Relaxed structures from a DFT study of these cases:
- a C dangling bond (backed by three C, a C on a Si site of the top layer) with N in place of the C near the interface of SiO2 on the polar faces of 4H-SiC (model 4)
- a C dangling bond (backed by three C, a C on a Si site of the top layer) near the interface of SiO2 on the polar faces of 4H-SiC (model 4)

They can include metastable forms and reference structures, such as a clean host or a free molecule. Learned potentials proposed many of the starting structures, and made any amorphous part.

A periodic cell (C91H7NO62Si118), relaxed in r2SCAN:
279
Lattice="11.0972 0 0 -0.4268 11.089 0 -0.2095 -0.4619 25.8273" pbc="T T T"
C 8.887 4.119 0.644
C 10.215 9.212 0.554
C 1.647 0.391 0.709
C 9.74 1.121 0.717
C 6.715 1.915 0.688
C 0.763 3.327 0.71
C 7.178 9.962 0.682
C 4.183 10.664 0.74
C 3.771 2.573 0.828
C 5.923 4.714 0.81
C 2.949 5.532 0.777
C -0.042 6.277 0.76
C 8.048 7.03 0.789
C 5.073 7.734 0.824
C 2.184 8.558 0.763
Si 6.318 0.15 1.255
Si 0.353 1.606 1.343
Si 8.453 2.37 1.297
Si 10.596 4.567 1.34
Si 1.682 6.786 1.304
Si 9.772 7.518 1.308
Si 0.806 9.745 1.309
Si 8.922 10.457 1.256
Si 3.351 0.84 1.374
Si 2.481 3.815 1.354
Si 7.63 5.303 1.371
Si 4.647 6.005 1.361
Si 6.773 8.237 1.381
Si 5.448 3.055 1.515
Si 3.844 8.969 1.513
C 6.353 0.127 3.196
C 0.367 1.597 3.233
C 8.475 2.349 3.211
C 10.606 4.557 3.235
C 1.666 6.789 3.219
C 9.768 7.523 3.217
C 0.799 9.724 3.214
C 8.916 10.46 3.182
C 3.358 0.845 3.264
C 5.481 3.059 3.349
C 2.494 3.812 3.254
C 7.628 5.293 3.262
C 4.659 6.016 3.264
C 6.78 8.255 3.265
C 3.813 8.985 3.347
Si 9.754 1.103 3.84
Si -0.05 6.29 3.847
Si 10.187 9.238 3.849
Si 7.206 9.985 3.847
Si 1.645 0.361 3.865
Si 6.784 1.832 3.884
Si 3.763 2.572 3.909
Si 0.786 3.324 3.868
Si 8.907 4.061 3.873
Si 5.929 4.798 3.91
Si 2.935 5.541 3.864
Si 8.066 7.024 3.873
Si 5.089 7.742 3.913
Si 2.079 8.497 3.882
Si 4.232 10.725 3.893
C 9.755 1.103 5.741
C -0.054 6.283 5.742
C 10.186 9.242 5.743
C 7.205 9.984 5.747
C 1.648 0.364 5.754
C 6.784 1.837 5.774
C 3.779 2.577 5.782
C 0.789 3.32 5.754
C 8.909 4.056 5.762
C 5.93 4.799 5.784
C 2.933 5.543 5.751
C 8.059 7.019 5.762
C 5.078 7.754 5.786
C 2.075 8.502 5.764
C 4.227 10.723 5.775
Si 8.059 0.609 6.404
Si 5.074 1.351 6.411
Si 2.068 2.094 6.393
Si 10.184 2.823 6.396
Si 7.209 3.563 6.41
Si 4.214 4.308 6.389
Si 1.223 5.047 6.375
Si 9.337 5.783 6.386
Si 6.352 6.524 6.409
Si 3.361 7.266 6.392
Si 0.367 8.008 6.386
Si 8.48 8.749 6.385
Si 5.504 9.487 6.405
Si 2.511 10.228 6.392
Si 10.609 10.966 6.383
C -0.059 -0.116 8.278
C 8.057 0.61 8.303
C 5.076 1.347 8.305
C 2.073 2.103 8.279
C 10.185 2.822 8.302
C 7.21 3.564 8.308
C 4.218 4.303 8.269
C 1.224 5.046 8.262
C 9.332 5.781 8.28
C 6.34 6.524 8.294
C 3.361 7.266 8.28
C 0.366 8.01 8.282
C 8.476 8.748 8.282
C 5.502 9.487 8.307
C 2.512 10.23 8.284
Si 1.655 0.381 8.894
Si 9.755 1.097 8.942
Si 6.781 1.842 8.942
Si 3.788 2.583 8.893
Si 0.793 3.334 8.916
Si 8.919 4.06 8.937
Si 5.918 4.794 8.911
Si 2.937 5.529 8.881
Si -0.054 6.271 8.89
Si 8.045 7.016 8.897
Si 5.063 7.763 8.923
Si 2.084 8.501 8.898
Si 10.182 9.252 8.9
Si 7.21 9.98 8.941
Si 4.217 10.711 8.938
C 2.942 5.516 10.748
C 1.66 0.395 10.764
C 6.78 1.843 10.84
C 3.792 2.577 10.763
C 0.792 3.34 10.814
C 8.923 4.065 10.845
C 5.91 4.789 10.794
C -0.049 6.27 10.765
C 8.039 7.014 10.768
C 5.058 7.767 10.82
C 2.084 8.497 10.778
C 10.188 9.258 10.782
C 7.21 9.982 10.847
C 4.215 10.707 10.846
C 9.748 1.094 10.852
Si 9.764 7.513 11.338
Si 3.367 0.884 11.427
Si 0.368 1.609 11.419
Si 5.468 3.06 11.438
Si 2.527 3.787 11.409
Si 7.611 5.287 11.422
Si 4.627 6.029 11.401
Si 1.67 6.748 11.361
Si 6.777 8.253 11.439
Si 0.814 9.759 11.367
Si 6.353 0.122 11.487
Si 8.482 2.346 11.496
Si 10.63 4.582 11.499
Si 3.763 8.98 11.487
Si 8.916 10.448 11.524
C 1.71 6.684 13.205
C 9.759 7.509 13.158
C 0.865 9.813 13.212
C 0.35 1.615 13.28
C 2.674 3.636 13.322
C 7.567 5.266 13.307
C 4.607 6.035 13.275
C 6.784 8.246 13.332
C 6.35 0.124 13.391
C 3.413 1.083 13.354
C 8.452 2.36 13.422
C 5.265 3.002 13.364
C 10.666 4.603 13.509
C 3.74 8.991 13.466
C 8.924 10.417 13.557
N 3.779 2.578 13.756
Si 8.102 7.013 13.832
Si 1.674 0.439 13.889
Si 5.802 4.771 13.914
Si 2.951 5.45 13.893
Si 0.013 6.476 13.947
Si 5.093 7.715 13.944
Si 1.914 8.425 13.939
Si 9.776 1.112 14.017
Si 6.715 1.859 14.028
Si 0.878 3.277 13.985
Si 8.868 4.108 14.033
Si 10.36 9.11 13.952
Si 4.192 10.778 13.993
Si 7.139 9.939 14.077
C 0.393 8.014 15.161
O 8.43 6.974 15.445
O 1.489 0.448 15.533
O 5.648 4.897 15.54
O 2.814 5.439 15.52
O 10.05 1.22 15.65
O 0.881 3.025 15.627
O 5.364 7.501 15.56
O 4.245 10.681 15.633
O 6.92 1.917 15.653
O 8.604 4.345 15.657
O 6.758 9.863 15.704
Si 0.466 1.544 16.195
H 0.399 8.072 16.242
Si 8.448 5.74 16.502
Si 5.6 6.203 16.522
Si 5.442 10.214 16.631
Si 2.887 5.493 17.131
Si 6.712 1.851 17.252
O 7.036 6.017 17.309
O 9.774 5.737 17.413
O 1.433 6.103 17.538
O 4.295 6.264 17.488
O 6.244 0.356 17.597
O 5.517 2.871 17.597
O 0.564 1.463 17.781
O 4.857 9.187 17.765
O 3.174 4.11 17.922
O 8.014 2.033 18.216
Si -0.033 6.21 18.244
O -0.364 7.766 18.579
Si 4.453 3.434 18.666
O 10.487 10.386 19.149
Si 0.232 0.877 19.245
Si 4.574 9.611 19.319
O 3.931 -0.272 19.473
O 3.745 2.28 19.5
O 0.04 5.24 19.56
Si -0.025 8.955 19.622
O 5.372 4.321 19.691
O 10.11 1.783 19.829
Si 8.49 1.976 19.782
O 1.578 9.007 19.751
O 5.958 9.976 20.009
O 1.58 0.932 20.141
Si 3.2 0.963 20.206
O 2.244 6.467 20.233
O 4.022 8.356 20.192
O 7.909 3.383 20.389
Si 2.52 8.02 20.622
O 7.938 0.763 20.722
Si 1.081 5.452 20.763
Si 6.427 3.891 20.859
O 8.262 9.283 20.94
O 10.581 8.486 21.095
Si 7.064 10.343 21.084
O 1.813 4.153 21.406
O 5.799 2.594 21.591
O 8.571 6.751 21.723
O 3.644 1.074 21.773
Si 9.155 8.26 21.801
O 6.537 5.139 21.88
O 0.393 6.173 22.041
O 2.139 8.214 22.202
Si 4.572 2.158 22.524
O 6.554 10.075 22.604
Si 7.488 6.105 22.749
Si 2.448 4.373 22.902
O 3.789 3.51 22.958
Si 1.39 7.024 23.031
O 2.618 5.955 23.299
O 6.636 7.378 23.377
O 9.187 8.561 23.408
Si 6.249 8.947 23.734
O 5.207 1.538 23.889
O 8.24 5.176 23.889
O 4.642 9.033 23.949
O 7.656 2.548 24.047
O 2.971 -0.346 24.143
O 1 1.435 24.108
O 10.123 3.253 24.092
O 1.473 3.933 24.088
O -0.02 10.063 24.074
O 0.334 7.47 24.177
Si 10.376 8.682 24.515
Si 8.655 3.731 24.577
Si 1.474 0.006 24.68
Si 0.475 2.848 24.692
Si 6.275 2.275 24.861
Si 3.469 9.626 24.876
O 7.042 9.465 25.054
O 5.746 3.836 25.218
O 2.457 8.328 25.201
H 9.537 0.67 25.445
H 2.776 5.08 25.514
H -0.255 5.798 25.492
H 7.8 6.569 25.525
H 3.627 2.123 25.562
H 4.805 7.278 25.559

A periodic cell (C91H7NO62Si118, charge +1, net moment 1 μB), relaxed in r2SCAN:
279
Lattice="11.0972 0 0 -0.4268 11.089 0 -0.2095 -0.4619 25.8273" pbc="T T T"
C 8.886 4.12 0.644
C 10.214 9.213 0.554
C 1.646 0.392 0.71
C 9.739 1.122 0.718
C 6.714 1.917 0.69
C 0.762 3.328 0.711
C 7.177 9.963 0.68
C 4.181 10.665 0.742
C 3.77 2.574 0.829
C 5.923 4.715 0.81
C 2.948 5.534 0.778
C -0.042 6.278 0.761
C 8.047 7.031 0.789
C 5.072 7.736 0.825
C 2.183 8.56 0.765
Si 6.317 0.151 1.252
Si 0.352 1.607 1.341
Si 8.453 2.372 1.295
Si 10.594 4.568 1.338
Si 1.681 6.788 1.301
Si 9.771 7.52 1.306
Si 0.805 9.746 1.307
Si 8.921 10.458 1.253
Si 3.35 0.841 1.372
Si 2.48 3.817 1.351
Si 7.63 5.304 1.369
Si 4.646 6.006 1.359
Si 6.772 8.238 1.377
Si 5.447 3.056 1.514
Si 3.843 8.971 1.511
C 6.352 0.128 3.197
C 0.366 1.599 3.235
C 8.474 2.35 3.213
C 10.605 4.559 3.236
C 1.664 6.791 3.22
C 9.767 7.525 3.218
C 0.797 9.725 3.215
C 8.914 10.462 3.183
C 3.357 0.846 3.266
C 2.493 3.814 3.255
C 7.628 5.295 3.263
C 4.659 6.018 3.265
C 6.779 8.257 3.266
C 3.812 8.986 3.348
C 5.48 3.06 3.35
Si 9.753 1.104 3.836
Si -0.051 6.292 3.843
Si 10.186 9.239 3.845
Si 7.205 9.986 3.843
Si 1.644 0.362 3.861
Si 6.783 1.833 3.88
Si 3.761 2.574 3.904
Si 0.785 3.326 3.863
Si 8.907 4.063 3.869
Si 5.928 4.799 3.906
Si 2.934 5.543 3.859
Si 8.065 7.025 3.869
Si 5.088 7.743 3.91
Si 2.078 8.499 3.878
Si 4.232 10.726 3.889
C 9.754 1.104 5.744
C -0.056 6.285 5.744
C 10.185 9.243 5.745
C 7.204 9.985 5.75
C 1.647 0.365 5.756
C 6.784 1.838 5.775
C 3.778 2.578 5.785
C 0.788 3.322 5.755
C 8.908 4.057 5.764
C 5.929 4.801 5.786
C 2.932 5.544 5.753
C 8.059 7.021 5.764
C 5.077 7.755 5.789
C 2.074 8.503 5.767
C 4.225 10.724 5.777
Si 8.058 0.61 6.399
Si 5.074 1.352 6.403
Si 2.066 2.095 6.386
Si 10.183 2.825 6.391
Si 7.209 3.565 6.404
Si 4.213 4.311 6.382
Si 1.221 5.049 6.37
Si 9.337 5.784 6.383
Si 6.352 6.525 6.405
Si 3.36 7.268 6.388
Si 0.365 8.01 6.383
Si 8.48 8.751 6.381
Si 5.503 9.488 6.401
Si 2.51 10.229 6.386
Si 10.608 10.967 6.378
C -0.06 -0.115 8.282
C 8.055 0.611 8.306
C 5.076 1.348 8.306
C 2.071 2.103 8.28
C 10.185 2.823 8.305
C 7.21 3.566 8.31
C 4.218 4.306 8.27
C 1.223 5.048 8.264
C 9.331 5.782 8.283
C 6.339 6.526 8.298
C 3.36 7.267 8.283
C 0.365 8.011 8.285
C 8.476 8.75 8.284
C 5.501 9.489 8.31
C 2.511 10.231 8.287
Si 1.653 0.381 8.885
Si 9.754 1.098 8.937
Si 6.782 1.844 8.932
Si 3.787 2.584 8.87
Si 0.792 3.336 8.907
Si 8.919 4.063 8.934
Si 5.919 4.796 8.902
Si 2.935 5.532 8.873
Si -0.056 6.273 8.887
Si 8.046 7.018 8.895
Si 5.062 7.765 8.919
Si 2.082 8.501 8.895
Si 10.181 9.252 8.898
Si 7.21 9.98 8.937
Si 4.215 10.711 8.929
C 1.658 0.395 10.769
C 6.78 1.845 10.846
C 3.791 2.579 10.755
C 0.792 3.342 10.821
C 8.924 4.066 10.848
C 5.91 4.79 10.8
C 2.941 5.519 10.753
C -0.05 6.271 10.768
C 8.038 7.015 10.771
C 5.058 7.77 10.822
C 2.083 8.497 10.781
C 10.187 9.258 10.785
C 7.21 9.983 10.847
C 9.746 1.095 10.853
C 4.213 10.708 10.854
Si 9.763 7.513 11.341
Si 3.363 0.882 11.39
Si 0.361 1.609 11.415
Si 5.471 3.064 11.4
Si 2.524 3.794 11.372
Si 7.616 5.289 11.422
Si 4.627 6.036 11.398
Si 1.665 6.752 11.362
Si 6.779 8.254 11.439
Si 0.812 9.754 11.367
Si 6.357 0.119 11.485
Si 8.485 2.349 11.496
Si 10.627 4.588 11.5
Si 3.76 8.978 11.488
Si 8.915 10.448 11.523
C 1.711 6.683 13.209
C 9.76 7.506 13.162
C 0.869 9.814 13.214
C 0.339 1.614 13.277
C 2.688 3.622 13.33
C 7.565 5.262 13.308
C 4.608 6.046 13.272
C 6.787 8.245 13.333
C 6.357 0.118 13.388
C 3.416 1.102 13.367
C 8.448 2.359 13.424
C 5.245 2.998 13.375
C 10.669 4.602 13.515
C 3.739 8.996 13.471
N 3.779 2.579 13.592
C 8.925 10.415 13.562
Si 8.103 7.012 13.84
Si 1.647 0.438 13.888
Si 5.802 4.795 13.914
Si 2.961 5.472 13.898
Si 5.099 7.723 13.95
Si 9.769 1.106 14.024
Si 6.727 1.836 14.035
Si 0.856 3.263 13.989
Si 8.864 4.106 14.042
Si 0.013 6.478 13.958
Si 1.914 8.428 13.95
Si 10.359 9.107 13.959
Si 4.216 10.769 13.999
Si 7.145 9.931 14.084
C 0.395 8.016 15.166
O 8.428 6.968 15.45
O 1.493 0.45 15.529
O 5.638 4.891 15.536
O 2.807 5.406 15.515
O 0.892 3.016 15.625
O 5.366 7.494 15.56
O 4.248 10.699 15.634
O 10.054 1.222 15.652
O 6.906 1.925 15.652
O 8.596 4.34 15.66
O 6.749 9.86 15.703
Si 0.466 1.539 16.209
H 0.398 8.073 16.248
Si 8.445 5.735 16.513
Si 5.592 6.198 16.529
Si 5.441 10.216 16.642
Si 2.873 5.482 17.136
Si 6.709 1.858 17.262
O 7.027 6.008 17.308
O 9.77 5.729 17.416
O 1.418 6.091 17.522
O 4.279 6.262 17.476
O 6.254 0.359 17.597
O 5.498 2.865 17.584
O 0.57 1.458 17.788
O 4.846 9.189 17.761
O 3.17 4.1 17.917
O 8.012 2.051 18.213
Si -0.039 6.204 18.253
O -0.365 7.763 18.571
Si 4.447 3.425 18.674
O 10.485 10.38 19.143
Si 0.23 0.869 19.256
Si 4.571 9.601 19.326
O 3.935 -0.276 19.48
O 3.736 2.27 19.498
O 0.036 5.231 19.562
Si -0.026 8.95 19.621
O 5.374 4.314 19.684
O 1.578 9.003 19.744
O 10.105 1.779 19.824
Si 8.486 1.979 19.785
O 5.966 9.956 19.998
O 1.578 0.923 20.148
Si 3.198 0.955 20.216
O 2.233 6.462 20.223
O 4.018 8.343 20.186
O 7.908 3.385 20.392
Si 2.515 8.014 20.62
O 7.923 0.762 20.708
Si 1.077 5.446 20.769
Si 6.425 3.89 20.864
O 8.272 9.293 20.941
O 10.581 8.476 21.091
Si 7.063 10.339 21.08
O 1.814 4.149 21.407
O 5.794 2.593 21.588
O 8.563 6.754 21.718
O 3.642 1.072 21.779
Si 9.154 8.259 21.8
O 6.53 5.141 21.879
O 0.39 6.168 22.044
O 2.134 8.211 22.198
Si 4.571 2.157 22.529
O 6.548 10.072 22.598
Si 7.483 6.108 22.748
Si 2.449 4.372 22.905
O 3.789 3.508 22.962
Si 1.388 7.022 23.032
O 2.619 5.955 23.298
O 6.633 7.379 23.378
O 9.188 8.557 23.407
Si 6.247 8.948 23.732
O 5.209 1.536 23.892
O 8.236 5.177 23.887
O 4.64 9.034 23.95
O 7.656 2.549 24.047
O 2.969 -0.344 24.144
O 0.999 1.437 24.109
O 10.123 3.257 24.092
O 1.474 3.936 24.092
O -0.022 10.064 24.075
O 0.335 7.47 24.18
Si 10.376 8.681 24.514
Si 8.653 3.734 24.574
Si 1.472 0.007 24.678
Si 0.474 2.85 24.69
Si 6.276 2.276 24.862
Si 3.467 9.627 24.875
O 7.041 9.469 25.052
O 5.744 3.837 25.22
O 2.457 8.329 25.204
H 9.536 0.671 25.445
H 2.775 5.082 25.515
H -0.255 5.8 25.493
H 7.799 6.569 25.525
H 3.627 2.124 25.563
H 4.804 7.28 25.56

A periodic cell (C91H7NO62Si118, charge +2), relaxed in r2SCAN:
279
Lattice="11.0972 0 0 -0.4268 11.089 0 -0.2095 -0.4619 25.8273" pbc="T T T"
C 8.886 4.121 0.643
C 10.216 9.213 0.552
C 1.647 0.393 0.709
C 9.74 1.124 0.717
C 6.715 1.918 0.691
C 0.763 3.329 0.711
C 7.179 9.963 0.673
C 4.183 10.666 0.742
C 3.77 2.575 0.829
C 5.924 4.715 0.807
C 2.949 5.534 0.777
C -0.042 6.279 0.759
C 8.049 7.032 0.788
C 5.073 7.736 0.825
C 2.186 8.561 0.761
Si 6.317 0.154 1.25
Si 8.923 10.46 1.249
Si 0.353 1.609 1.338
Si 8.453 2.374 1.292
Si 2.478 3.818 1.349
Si 10.594 4.569 1.335
Si 1.68 6.789 1.298
Si 9.772 7.523 1.303
Si 0.803 9.749 1.305
Si 3.349 0.842 1.37
Si 7.631 5.305 1.367
Si 4.646 6.008 1.358
Si 6.772 8.24 1.375
Si 5.446 3.056 1.512
Si 3.845 8.974 1.511
C 6.354 0.13 3.197
C 0.367 1.6 3.235
C 8.475 2.351 3.213
C 10.605 4.56 3.236
C 1.664 6.792 3.219
C 9.767 7.526 3.218
C 0.798 9.726 3.215
C 8.915 10.463 3.182
C 3.358 0.848 3.266
C 2.493 3.815 3.256
C 7.628 5.296 3.263
C 4.659 6.019 3.265
C 6.779 8.259 3.265
C 3.813 8.988 3.349
C 5.48 3.062 3.351
Si 9.754 1.105 3.834
Si -0.05 6.293 3.843
Si 10.187 9.24 3.844
Si 7.207 9.987 3.842
Si 1.645 0.363 3.859
Si 6.785 1.834 3.877
Si 3.762 2.575 3.902
Si 0.785 3.326 3.861
Si 8.908 4.063 3.868
Si 5.93 4.8 3.905
Si 2.935 5.544 3.857
Si 8.066 7.026 3.868
Si 5.09 7.744 3.909
Si 2.079 8.499 3.878
Si 4.233 10.727 3.887
C 9.755 1.105 5.746
C -0.056 6.287 5.745
C 10.185 9.244 5.746
C 1.647 0.366 5.757
C 6.784 1.84 5.776
C 3.778 2.58 5.788
C 0.788 3.324 5.757
C 8.909 4.059 5.765
C 5.93 4.803 5.788
C 2.932 5.547 5.754
C 8.059 7.023 5.765
C 5.078 7.757 5.791
C 2.074 8.504 5.768
C 7.204 9.987 5.751
C 4.226 10.726 5.778
Si 8.059 0.611 6.398
Si 5.076 1.352 6.398
Si 2.065 2.095 6.38
Si 10.183 2.826 6.39
Si 7.21 3.566 6.402
Si 4.214 4.314 6.377
Si 1.22 5.051 6.368
Si 9.337 5.786 6.383
Si 6.353 6.527 6.405
Si 3.36 7.27 6.387
Si 0.365 8.011 6.383
Si 8.48 8.752 6.382
Si 5.504 9.49 6.4
Si 2.51 10.23 6.385
Si 10.608 10.967 6.378
C -0.06 -0.115 8.285
C 8.056 0.613 8.309
C 5.077 1.349 8.309
C 2.07 2.104 8.283
C 10.185 2.824 8.309
C 7.21 3.567 8.312
C 4.218 4.31 8.273
C 1.224 5.05 8.266
C 9.332 5.784 8.284
C 6.34 6.528 8.301
C 3.361 7.27 8.286
C 0.365 8.012 8.287
C 8.476 8.751 8.286
C 5.502 9.491 8.312
C 2.511 10.232 8.289
Si 1.653 0.379 8.88
Si 9.754 1.099 8.939
Si 6.784 1.846 8.928
Si 3.787 2.586 8.852
Si 0.791 3.339 8.902
Si 8.92 4.066 8.936
Si 5.922 4.798 8.897
Si 2.933 5.536 8.868
Si -0.058 6.276 8.889
Si 8.048 7.02 8.897
Si 5.063 7.767 8.921
Si 2.08 8.502 8.896
Si 10.18 9.252 8.9
Si 7.212 9.981 8.938
Si 4.214 10.711 8.925
C 1.657 0.396 10.773
C 3.791 2.581 10.755
C 0.793 3.344 10.828
C 5.91 4.793 10.803
C 2.941 5.522 10.757
C -0.05 6.273 10.77
C 8.039 7.016 10.773
C 5.058 7.773 10.822
C 2.083 8.498 10.783
C 10.186 9.259 10.788
C 7.21 9.984 10.848
C 9.744 1.095 10.853
C 6.78 1.846 10.851
C 8.925 4.067 10.85
C 4.213 10.71 10.861
Si 2.523 3.8 11.344
Si 9.762 7.515 11.345
Si 3.361 0.881 11.367
Si 0.356 1.608 11.416
Si 5.475 3.067 11.376
Si 7.62 5.292 11.425
Si 4.63 6.043 11.399
Si 1.661 6.756 11.366
Si 6.78 8.255 11.442
Si 0.81 9.75 11.371
Si 6.36 0.117 11.488
Si 8.489 2.351 11.501
Si 10.625 4.593 11.506
Si 3.759 8.976 11.493
Si 8.916 10.447 11.528
C 1.712 6.682 13.212
C 9.761 7.505 13.167
C 0.871 9.815 13.216
C 0.333 1.612 13.274
C 2.714 3.598 13.347
C 7.564 5.26 13.309
C 4.61 6.053 13.27
C 6.789 8.244 13.335
C 6.362 0.114 13.387
C 3.424 1.131 13.386
C 8.446 2.359 13.427
C 5.215 2.991 13.391
C 10.671 4.602 13.518
C 3.74 9 13.473
N 3.779 2.581 13.569
C 8.926 10.413 13.565
Si 8.104 7.011 13.847
Si 1.636 0.439 13.887
Si 5.801 4.806 13.914
Si 2.969 5.481 13.898
Si 9.765 1.103 14.031
Si 6.731 1.825 14.04
Si 0.846 3.255 13.991
Si 8.862 4.105 14.05
Si 0.014 6.479 13.966
Si 5.103 7.728 13.955
Si 1.916 8.43 13.958
Si 10.359 9.106 13.966
Si 4.228 10.767 14.004
Si 7.149 9.927 14.09
C 0.397 8.018 15.171
O 1.499 0.453 15.525
O 5.632 4.887 15.531
O 2.8 5.38 15.508
O 8.427 6.963 15.454
O 0.896 3.013 15.623
O 5.366 7.489 15.559
O 4.249 10.707 15.633
O 10.059 1.221 15.653
O 6.896 1.93 15.651
O 8.59 4.337 15.663
O 6.744 9.86 15.703
Si 0.471 1.538 16.218
H 0.4 8.074 16.253
Si 8.44 5.731 16.522
Si 5.586 6.193 16.533
Si 5.44 10.219 16.65
Si 2.863 5.469 17.137
Si 6.706 1.864 17.268
O 7.018 6.001 17.309
O 9.765 5.722 17.42
O 1.407 6.08 17.508
O 4.265 6.259 17.465
O 6.255 0.363 17.597
O 5.491 2.869 17.58
O 0.578 1.455 17.792
O 4.841 9.189 17.759
O 3.164 4.092 17.918
O 8.012 2.059 18.209
Si -0.043 6.198 18.257
O -0.366 7.758 18.567
Si 4.442 3.421 18.679
O 10.486 10.377 19.139
Si 0.229 0.865 19.261
Si 4.569 9.596 19.33
O 3.933 -0.282 19.482
O 3.735 2.262 19.498
O 0.036 5.223 19.562
Si -0.026 8.946 19.617
O 5.37 4.311 19.685
O 1.578 8.997 19.738
O 10.104 1.777 19.82
Si 8.486 1.981 19.785
O 5.966 9.952 19.994
O 1.576 0.918 20.154
Si 3.197 0.949 20.22
O 2.229 6.457 20.218
O 4.019 8.334 20.184
O 7.905 3.385 20.391
Si 2.513 8.008 20.615
O 7.92 0.762 20.703
Si 1.077 5.439 20.768
Si 6.423 3.889 20.866
O 8.274 9.293 20.938
O 10.581 8.471 21.087
Si 7.063 10.339 21.076
O 1.817 4.146 21.41
O 5.793 2.592 21.592
O 8.561 6.753 21.715
O 3.642 1.068 21.782
Si 9.154 8.257 21.795
O 6.527 5.139 21.882
O 0.389 6.163 22.044
O 2.133 8.208 22.193
Si 4.569 2.154 22.53
O 6.547 10.072 22.595
Si 7.482 6.107 22.745
Si 2.452 4.372 22.906
O 3.789 3.504 22.971
Si 1.389 7.018 23.027
O 2.621 5.955 23.298
O 6.636 7.378 23.383
O 9.189 8.556 23.404
Si 6.25 8.947 23.727
O 5.207 1.533 23.895
O 8.236 5.179 23.888
O 7.657 2.549 24.048
O 4.644 9.031 23.954
O 2.971 -0.344 24.144
O 1.003 1.44 24.109
O 10.123 3.256 24.093
O 1.474 3.942 24.097
O -0.022 10.066 24.075
O 0.34 7.47 24.18
Si 10.378 8.68 24.505
Si 8.654 3.736 24.568
Si 1.474 0.008 24.673
Si 0.476 2.853 24.686
Si 6.276 2.275 24.857
Si 3.47 9.628 24.871
O 7.042 9.474 25.05
O 5.745 3.837 25.222
O 2.459 8.33 25.208
H 9.537 0.673 25.443
H 2.777 5.082 25.514
H -0.254 5.801 25.491
H 7.801 6.567 25.523
H 3.628 2.125 25.562
H 4.804 7.28 25.56
